Relaxed surfaces of Ta5Mo2As2 (I4/mmm)

Miller indices refer to the conventional cell with roughly a = 3.3 Å, c = 28.1 Å. A slab's termination, or an adsorbate's site, needn't be the most stable one. Unless it was free, the lattice is the bulk crystal's, which may come from another functional.

A (219) slab (24 As, 24 Mo and 60 Ta atoms), relaxed in r2SCAN+rVV10 with the first 27 atoms held:
108
Lattice="7.3794 0 0 -2.2138 15.594 0 0 0 33.7203" pbc="T T F"
As -0.738 14.583 15.401
Ta 5.903 2.224 15.509
Mo 0.738 3.892 15.54
Ta 2.952 5.657 15.525
Mo 5.166 7.422 15.509
Ta 0 9.09 15.54
Ta 2.214 10.989 15.462
Ta 3.69 0.326 15.588
As 4.428 12.326 15.648
As 3.69 15.211 16.737
Ta 2.952 2.853 16.845
Mo 2.214 8.051 16.845
Ta -0.738 11.617 16.797
Ta 0.738 0.954 16.923
Mo 5.166 4.52 16.876
Ta 0 6.286 16.86
Ta 4.428 9.718 16.876
As 1.476 12.954 16.984
As 2.952 0.246 18.072
Ta 3.69 12.246 18.133
Ta 0 3.482 18.18
Mo 2.214 5.149 18.211
Ta 4.428 6.914 18.195
Mo -0.738 8.68 18.18
Ta 1.476 10.347 18.211
Ta 5.166 1.583 18.258
As -1.476 13.583 18.319
As 0.094 7.603 7.23
Ta 5.126 6.582 7.762
As 4.378 8.862 8.744
Ta 2.148 7.505 8.784
Ta -0.098 5.786 9.099
Mo 4.904 4.278 9.212
Ta -0.755 8.355 9.997
As 1.462 9.68 10.105
Mo 2.166 4.883 10.289
Ta 4.39 6.558 10.346
Mo 5.199 1.547 10.454
Ta -0.084 3.212 10.455
As 0.915 15.54 10.6
Ta 3.678 9.083 11.358
Ta 1.446 7.224 11.531
As 5.899 10.393 11.527
Ta -0.034 0.443 11.557
Mo 2.167 2.099 11.576
Ta 2.92 14.241 11.632
Ta 4.397 3.821 11.734
Mo -0.779 5.539 11.653
As 5.269 13.452 12.125
Ta 0.724 9.712 12.716
Ta 4.437 0.979 12.905
Mo 3.651 6.213 12.91
Ta 5.887 7.876 12.869
As 2.924 11.097 12.881
Ta -0.021 14.652 12.903
Mo 6.649 2.663 12.972
Ta 1.455 4.45 12.978
As 2.188 13.887 14.013
Ta 5.145 10.356 14.079
Ta 1.474 1.561 14.189
Mo 0.731 6.828 14.197
Ta 2.937 8.504 14.19
Ta 4.436 15.202 14.23
Mo 3.664 3.271 14.263
Ta 5.896 5.062 14.268
As -0.01 11.699 14.252
As 0.01 0.867 19.462
Ta 4.436 4.084 19.532
Mo -0.737 5.739 19.529
Ta 1.476 7.508 19.476
Mo 3.704 9.292 19.451
Ta -1.449 10.998 19.505
Ta 0.733 12.957 19.491
Ta 2.226 2.227 19.626
As 2.976 14.253 19.675
As 4.44 1.489 20.817
Mo 3.704 6.349 20.832
Ta 5.925 8.132 20.763
Mo 0.766 9.912 20.767
Ta 2.99 11.602 20.797
Ta 1.479 4.695 20.858
Ta 5.187 13.564 20.864
Ta 6.651 2.841 20.991
As -0.04 14.716 21.553
Ta 2.974 8.74 22.014
Mo 5.218 10.479 22.044
Mo 0.759 7.012 22.116
Ta 0.077 12.134 22.148
Ta 2.293 14.05 22.102
As 1.478 2.156 22.171
Ta 5.927 5.328 22.199
Ta 3.701 3.467 22.344
As 4.308 15.159 23.124
Ta 0.145 9.387 23.334
Mo 2.334 11.125 23.336
Ta 4.5 12.654 23.326
Mo 5.184 7.633 23.405
Ta 2.965 5.96 23.45
As 5.921 2.816 23.573
Ta 0.739 4.155 23.707
Ta 4.388 9.899 24.449
Ta 0.097 6.708 24.704
Mo 2.308 8.272 24.66
As 2.956 3.512 24.945
Ta 5.17 4.897 24.99
Ta 4.4 7.283 25.846
Ta 2.228 5.641 26.142
As -0.173 4.863 26.553
